Relaxed structures: Cu(001) on CaTiO3(001) (orthorhombic perovskite structure)

The metal film is strained to fit the substrate, and the learned potential PET-MAD placed it. DFT then relaxed the substrate's upper half and the film's two nearest planes, with the rest of the film rigid.

The interface (16 Ca, 52 Cu, 48 O and 16 Ti atoms), relaxed in r2SCAN+rVV10:
132
Lattice="5.4347 0 0 0 15.2156 0 0 0 28.2848" pbc="T T F"
O 4.517 0.058 5.5
O 4.517 3.744 5.5
O 4.517 7.666 5.5
O 4.517 11.352 5.5
O 2.549 5.705 5.979
O 2.549 13.313 5.979
Ca 0.188 5.705 6.199
Ca 0.188 13.313 6.199
Ca 0.227 1.901 6.401
O 2.591 1.901 6.447
Ti 3.031 3.855 6.432
Ti 3.031 7.555 6.432
Ca 0.227 9.509 6.401
O 2.591 9.509 6.447
Ti 3.031 11.463 6.432
Ti 3.031 15.163 6.432
O 1.121 3.99 7.495
O 1.121 7.42 7.495
O 1.121 11.598 7.495
O 1.121 15.028 7.495
O 3.794 4.058 8.058
O 3.794 7.353 8.058
O 3.794 11.666 8.058
O 3.794 14.96 8.058
O 5.297 1.901 8.684
O 5.297 9.509 8.684
Ti 0.14 0.014 9.054
Ca 2.972 1.901 9.133
Ti 0.14 3.789 9.054
Ca 2.568 5.705 9.132
Ti 0.14 7.622 9.054
Ca 2.972 9.509 9.133
Ti 0.14 11.397 9.054
Ca 2.568 13.313 9.132
O 0.127 5.705 9.452
O 0.127 13.313 9.452
O 1.579 0.308 10.22
O 1.579 3.496 10.22
O 1.579 7.916 10.22
O 1.579 11.104 10.22
O 4.301 0.291 10.705
O 4.301 3.508 10.693
O 4.309 7.905 10.698
O 4.301 11.115 10.696
O 2.842 5.711 11.43
O 2.832 13.313 11.428
Ca 5.277 5.719 11.74
Ca 5.274 13.318 11.743
Ca 0.256 1.898 11.754
Ti 2.834 3.787 11.826
Ti 2.839 7.63 11.828
Ca 0.259 9.517 11.754
Ti 2.837 11.405 11.841
Ti 2.833 0.009 11.85
O 2.588 1.897 12.211
O 2.588 9.512 12.205
O 1.06 4.076 12.803
O 1.065 11.68 12.815
O 1.065 14.94 12.839
O 1.091 7.336 12.854
O 3.786 4.004 13.418
O 3.807 7.423 13.421
O 3.822 11.636 13.422
O 3.806 14.977 13.439
O 5.319 1.92 14.197
O 5.326 9.489 14.213
Ti 0.207 0.003 14.427
Ti 0.202 3.858 14.387
Ti 0.204 7.563 14.422
Ti 0.219 11.409 14.407
Ca 2.956 1.938 14.527
Ca 2.971 9.463 14.516
Ca 2.823 5.718 14.642
Ca 2.805 13.304 14.698
O 5.27 5.713 14.793
O 5.42 13.287 14.908
O 1.767 11.201 15.347
O 1.7 0.199 15.416
O 1.694 3.77 15.406
O 1.682 7.661 15.523
Cu 5.344 13.109 16.973
Cu 1.098 0.774 17.249
Cu 2.913 7.748 17.195
Cu 1.192 10.879 17.164
Cu 1.926 4.364 17.294
Cu 0.614 6.872 17.266
Cu 4.847 9.164 17.336
Cu 4.23 15.187 17.318
Cu 5.224 3.183 17.39
Cu 4.088 5.487 17.393
Cu 3.671 11.393 17.363
Cu 3.141 2.119 17.512
Cu 2.343 13.657 17.524
Cu 2.318 6.183 19.046
Cu 3.125 9.676 19.034
Cu 4.871 1.447 19.127
Cu 1.469 2.651 19.127
Cu 3.572 3.865 19.149
Cu 0.287 4.99 19.097
Cu 4.429 7.353 19.072
Cu 1.097 8.531 19.06
Cu 5.261 10.831 19.131
Cu 4.038 13.16 19.108
Cu 0.618 14.354 19.085
Cu 2.7 0.33 19.164
Cu 1.91 11.993 19.172
Cu 1.074 0.897 20.901
Cu 3.164 2.068 20.901
Cu 5.255 3.238 20.901
Cu 1.91 4.409 20.901
Cu 4.001 5.579 20.901
Cu 0.656 6.749 20.901
Cu 2.746 7.92 20.901
Cu 4.837 9.09 20.901
Cu 1.492 10.261 20.901
Cu 3.582 11.431 20.901
Cu 0.238 12.602 20.901
Cu 2.328 13.772 20.901
Cu 4.419 14.942 20.901
Cu 2.746 0.312 22.681
Cu 4.837 1.482 22.681
Cu 1.492 2.653 22.681
Cu 3.583 3.823 22.681
Cu 0.238 4.994 22.681
Cu 2.328 6.164 22.681
Cu 4.419 7.335 22.681
Cu 1.074 8.505 22.681
Cu 3.165 9.675 22.681
Cu 5.255 10.846 22.681
Cu 1.91 12.016 22.681
Cu 4.001 13.187 22.681
Cu 0.656 14.357 22.681

The substrate's slab alone (16 Ca, 48 O and 16 Ti atoms), relaxed in r2SCAN+rVV10:
80
Lattice="5.4347 0 0 0 15.2156 0 0 0 28.2848" pbc="T T F"
O 4.517 0.058 5.5
O 4.517 3.744 5.5
O 4.517 7.666 5.5
O 4.517 11.352 5.5
O 2.549 5.705 5.979
O 2.549 13.313 5.979
Ca 0.188 5.705 6.199
Ca 0.188 13.313 6.199
Ca 0.227 1.901 6.401
O 2.591 1.901 6.447
Ti 3.031 3.855 6.432
Ti 3.031 7.555 6.432
Ca 0.227 9.509 6.401
O 2.591 9.509 6.447
Ti 3.031 11.463 6.432
Ti 3.031 15.163 6.432
O 1.121 3.99 7.495
O 1.121 7.42 7.495
O 1.121 11.598 7.495
O 1.121 15.028 7.495
O 3.794 4.058 8.058
O 3.794 7.353 8.058
O 3.794 11.666 8.058
O 3.794 14.96 8.058
O 5.297 1.901 8.684
O 5.297 9.509 8.684
Ti 0.14 0.014 9.054
Ca 2.972 1.901 9.133
Ti 0.14 3.789 9.054
Ca 2.568 5.705 9.132
Ti 0.14 7.622 9.054
Ca 2.972 9.509 9.133
Ti 0.14 11.397 9.054
Ca 2.568 13.313 9.132
O 0.127 5.705 9.452
O 0.127 13.313 9.452
O 1.579 0.308 10.22
O 1.579 3.496 10.22
O 1.579 7.916 10.22
O 1.579 11.104 10.22
O 4.305 0.302 10.692
O 4.305 3.501 10.691
O 4.305 7.91 10.692
O 4.305 11.109 10.691
O 2.836 5.705 11.432
O 2.836 13.313 11.432
Ti 2.855 0.012 11.841
Ca 0.255 1.901 11.76
Ti 2.855 3.791 11.841
Ca 5.289 5.705 11.75
Ti 2.855 7.62 11.841
Ca 0.255 9.509 11.76
Ti 2.855 11.399 11.841
Ca 5.289 13.313 11.75
O 2.576 1.902 12.206
O 2.576 9.509 12.206
O 1.071 4.057 12.832
O 1.07 7.354 12.832
O 1.071 11.665 12.832
O 1.07 14.961 12.832
O 3.827 3.993 13.403
O 3.827 7.418 13.403
O 3.827 11.601 13.403
O 3.827 15.026 13.403
O 5.302 1.902 14.44
O 5.302 9.509 14.44
Ca 2.937 1.901 14.491
Ti 0.307 3.856 14.458
Ti 0.307 7.555 14.458
Ca 2.937 9.509 14.491
Ti 0.307 11.464 14.458
Ti 0.307 15.163 14.458
Ca 2.9 5.705 14.703
Ca 2.9 13.313 14.703
O 5.261 5.705 14.914
O 5.261 13.313 14.914
O 1.791 0.06 15.393
O 1.791 3.743 15.393
O 1.791 7.668 15.393
O 1.791 11.351 15.393

The strained film alone (52 Cu atoms), relaxed in r2SCAN+rVV10:
52
Lattice="5.4347 0 0 0 15.2156 0 0 0 28.2848" pbc="T T F"
Cu 4.838 0.428 17.663
Cu 1.494 1.598 17.663
Cu 3.584 2.768 17.663
Cu 0.239 3.939 17.663
Cu 2.33 5.109 17.663
Cu 4.42 6.28 17.663
Cu 1.076 7.45 17.663
Cu 3.166 8.621 17.663
Cu 5.256 9.791 17.663
Cu 1.912 10.961 17.663
Cu 4.002 12.132 17.663
Cu 0.657 13.302 17.663
Cu 2.748 14.473 17.663
Cu 3.166 1.013 19.394
Cu 5.256 2.183 19.394
Cu 1.912 3.354 19.394
Cu 4.002 4.524 19.394
Cu 0.658 5.695 19.394
Cu 2.748 6.865 19.394
Cu 4.838 8.035 19.394
Cu 1.494 9.206 19.394
Cu 3.584 10.376 19.394
Cu 0.24 11.547 19.394
Cu 2.33 12.717 19.394
Cu 4.42 13.888 19.394
Cu 1.076 15.058 19.394
Cu 4.838 0.428 21.204
Cu 1.493 1.599 21.204
Cu 3.584 2.769 21.204
Cu 0.239 3.939 21.204
Cu 2.33 5.11 21.204
Cu 4.42 6.28 21.204
Cu 1.075 7.451 21.204
Cu 3.166 8.621 21.204
Cu 5.256 9.792 21.204
Cu 1.912 10.962 21.204
Cu 4.002 12.132 21.204
Cu 0.657 13.303 21.204
Cu 2.748 14.473 21.204
Cu 3.166 1.013 22.985
Cu 5.256 2.184 22.985
Cu 1.912 3.354 22.985
Cu 4.002 4.525 22.985
Cu 0.657 5.695 22.985
Cu 2.748 6.866 22.985
Cu 4.838 8.036 22.985
Cu 1.494 9.206 22.985
Cu 3.584 10.377 22.985
Cu 0.239 11.547 22.985
Cu 2.33 12.718 22.985
Cu 4.42 13.888 22.985
Cu 1.075 15.059 22.985
